Relaxed structures: Cmce Ga(111) on Imm2 Cu2GeTe3(010)

2 cells of Ga(111) on 2 of Cu2GeTe3(010), with [1-10] along [100]; the film is strained by −0.2% and −2.7% in the plane and +1.2% along its normal. The learned potential PET-MAD placed the film on the substrate, for up to three pairs of terminations. DFT then relaxed up to 6 Å on each side of the interface, with the rest of the substrate held and the rest of the film rigid, and the same atoms of each slab alone.

The interface (Cu8Ga32Ge4Te12), relaxed in r2SCAN+rVV10:
56
Lattice="4.2799 0 0 0 11.7723 0 0 0 35.84" pbc="T T F"
Te 2.133 4.366 6.549
Te 2.133 10.252 6.549
Cu 4.275 5.487 7.229
Cu 4.275 11.373 7.229
Te 4.277 1.495 8.849
Ge 2.137 3.132 8.803
Te 4.277 7.381 8.849
Ge 2.137 9.018 8.803
Cu 0.002 0.016 10.928
Cu 0.002 5.902 10.928
Te 2.141 4.535 11.005
Te 2.141 10.421 11.005
Te 4.269 1.68 12.847
Te 4.252 7.415 12.954
Cu 2.111 8.782 12.971
Cu 2.131 3.034 13.099
Ge 4.235 0.199 14.938
Te 2.086 10.307 15.024
Ge 4.273 6.038 15.188
Te 2.152 4.313 15.335
Te 0.001 1.512 17.185
Te 4.164 7.811 17.222
Cu 2.041 9.395 17.43
Cu 2.122 2.929 17.615
Ga 0.936 11.175 18.805
Ga 4.087 6.261 19.402
Ga 0.93 3.968 19.516
Ga 2.996 9.755 19.694
Ga 3.101 2.778 20.003
Ga 0.915 8.511 20.441
Ga 3.557 0.34 20.638
Ga 2.023 6.197 20.705
Ga 1.658 3.967 22.103
Ga 3.748 9.85 22.267
Ga 2.668 1.669 22.764
Ga 0.607 7.471 22.848
Ga 0.648 0.285 23.044
Ga 2.871 6.131 23.199
Ga 3.972 3.821 23.626
Ga 1.776 9.739 23.725
Ga 3.745 1.651 25.222
Ga 1.605 7.537 25.222
Ga 2.651 5.129 25.651
Ga 0.511 11.015 25.651
Ga 0.651 3.83 26.28
Ga 2.791 9.716 26.28
Ga 1.721 1.477 26.613
Ga 3.861 7.363 26.613
Ga 3.615 5.158 28.12
Ga 1.476 11.044 28.12
Ga 0.564 2.65 28.878
Ga 2.704 8.537 28.878
Ga 2.735 1.412 29.103
Ga 0.595 7.299 29.103
Ga 1.538 4.911 29.374
Ga 3.678 10.797 29.374

The strained slab of Cmce Ga(111) alone (Ga32), relaxed in r2SCAN+rVV10:
32
Lattice="4.2799 0 0 0 11.7723 0 0 0 23.04" pbc="T T F"
Ga 1.861 0.477 6.562
Ga 3.999 6.364 6.563
Ga 0.662 4.003 6.866
Ga 2.802 9.889 6.867
Ga 2.854 2.733 7.036
Ga 0.714 8.619 7.039
Ga 4.064 0.318 7.821
Ga 1.922 6.204 7.822
Ga 1.708 3.966 9.304
Ga 3.849 9.853 9.305
Ga 2.766 1.605 9.744
Ga 0.625 7.491 9.745
Ga 0.771 0.293 10.293
Ga 2.91 6.179 10.293
Ga 3.989 3.794 10.758
Ga 1.849 9.681 10.758
Ga 3.741 1.607 12.295
Ga 1.601 7.493 12.295
Ga 2.647 5.085 12.724
Ga 0.507 10.971 12.724
Ga 0.646 3.786 13.353
Ga 2.786 9.672 13.353
Ga 1.717 1.433 13.686
Ga 3.857 7.319 13.686
Ga 3.611 5.114 15.193
Ga 1.472 11 15.193
Ga 0.56 2.606 15.951
Ga 2.7 8.492 15.951
Ga 2.731 1.368 16.176
Ga 0.591 7.255 16.176
Ga 1.534 4.867 16.447
Ga 3.674 10.753 16.447
